Relaxed point defects in Nb3Ga2 (P4/mbm)

Each is one defect in a periodic cell, named by the atoms that it adds and removes. Nearby atoms may have rearranged, and its site needn't be the most stable one. Unless it was free, the lattice is the bulk crystal's, which may come from another functional.

Pb in place of one Nb atom (Ga24Nb35Pb), relaxed in r2SCAN:
60
Lattice="6.9039 6.9039 0 -6.9039 6.9039 0 0 0 10.534" pbc="T T T"
Pb 0 0 0
Ga 0.894 2.68 0
Nb -3.452 3.452 0
Nb 3.452 3.452 0
Ga -0.878 4.34 0
Ga -4.224 6.01 0
Ga 2.564 6.026 0
Nb 0 6.904 0
Ga -2.564 7.782 0
Ga 4.224 7.798 0
Ga 0.878 9.468 0
Ga -0.894 11.128 0
Nb -1.263 2.307 1.768
Nb 1.19 4.693 1.769
Nb 4.597 5.641 1.768
Nb -2.211 5.714 1.769
Nb 2.211 8.094 1.769
Nb -4.597 8.166 1.768
Nb -1.19 9.115 1.769
Nb 1.263 11.501 1.768
Nb 0 0 3.505
Ga 0.858 2.586 3.503
Nb -3.452 3.452 3.503
Nb 3.452 3.452 3.503
Ga -0.876 4.321 3.533
Ga -4.318 6.045 3.503
Ga 2.583 6.028 3.533
Nb 0 6.904 3.512
Ga -2.583 7.78 3.533
Ga 4.318 7.762 3.503
Ga 0.876 9.487 3.533
Ga -0.858 11.222 3.503
Nb -1.21 2.224 5.267
Nb 1.204 4.649 5.267
Nb -2.255 5.7 5.267
Nb 4.68 5.694 5.267
Nb -4.68 8.114 5.267
Nb 2.255 8.108 5.267
Nb -1.204 9.159 5.267
Nb 1.21 11.584 5.267
Nb 0 0 7.029
Ga 0.858 2.586 7.031
Nb -3.452 3.452 7.031
Nb 3.452 3.452 7.031
Ga -0.876 4.321 7.001
Ga -4.318 6.045 7.031
Ga 2.583 6.028 7.001
Nb 0 6.904 7.021
Ga -2.583 7.78 7.001
Ga 4.318 7.762 7.031
Ga 0.876 9.487 7.001
Ga -0.858 11.222 7.031
Nb -1.263 2.307 8.766
Nb 1.19 4.693 8.765
Nb 4.597 5.641 8.766
Nb -2.211 5.714 8.765
Nb 2.211 8.094 8.765
Nb -4.597 8.166 8.766
Nb -1.19 9.115 8.765
Nb 1.263 11.501 8.766

Pb in place of one Ga atom (Ga23Nb36Pb), relaxed in r2SCAN:
60
Lattice="6.9039 6.9039 0 -6.9039 6.9039 0 0 0 10.534" pbc="T T T"
Ga 0.868 2.581 0
Nb -3.455 3.467 0
Ga -0.871 4.32 0
Ga -4.329 6.027 0
Pb 2.571 6.023 0
Nb -6.889 6.901 0
Nb -0.082 6.932 0
Ga -2.608 7.748 0
Ga 4.404 7.856 0
Ga 0.863 9.487 0
Nb -3.424 10.274 0
Ga -0.869 11.219 0
Nb -1.186 2.266 1.784
Nb 1.145 4.597 1.825
Nb -2.241 5.685 1.759
Nb 4.757 5.723 1.79
Nb -4.671 8.115 1.759
Nb 2.271 8.209 1.79
Nb -1.218 9.138 1.752
Nb 1.203 11.559 1.76
Ga 0.867 2.567 3.549
Nb 3.448 3.449 3.515
Ga -0.885 4.319 3.549
Ga -4.323 6.033 3.503
Ga 2.59 6.042 3.492
Nb -0.003 6.9 3.515
Ga -2.589 7.767 3.503
Ga 4.325 7.777 3.519
Ga 0.853 9.49 3.536
Nb 3.445 10.356 3.518
Ga -0.866 11.209 3.536
Nb 0 13.801 3.518
Nb -1.22 2.232 5.267
Nb 1.226 4.678 5.267
Nb -2.262 5.705 5.267
Nb 4.65 5.693 5.267
Nb -4.651 8.094 5.267
Nb 2.241 8.102 5.267
Nb -1.227 9.129 5.267
Nb 1.217 11.573 5.267
Ga 0.867 2.567 6.985
Nb 3.448 3.449 7.019
Ga -0.885 4.319 6.985
Ga -4.323 6.033 7.031
Ga 2.59 6.042 7.042
Nb -0.003 6.9 7.019
Ga -2.589 7.767 7.031
Ga 4.325 7.777 7.015
Ga 0.853 9.49 6.998
Nb 3.445 10.356 7.016
Ga -0.866 11.209 6.998
Nb 0 13.801 7.016
Nb -1.186 2.266 8.75
Nb 1.145 4.597 8.709
Nb 4.757 5.723 8.744
Nb 2.271 8.209 8.744
Nb -2.241 5.685 8.775
Nb -4.671 8.115 8.775
Nb -1.218 9.138 8.782
Nb 1.203 11.559 8.774
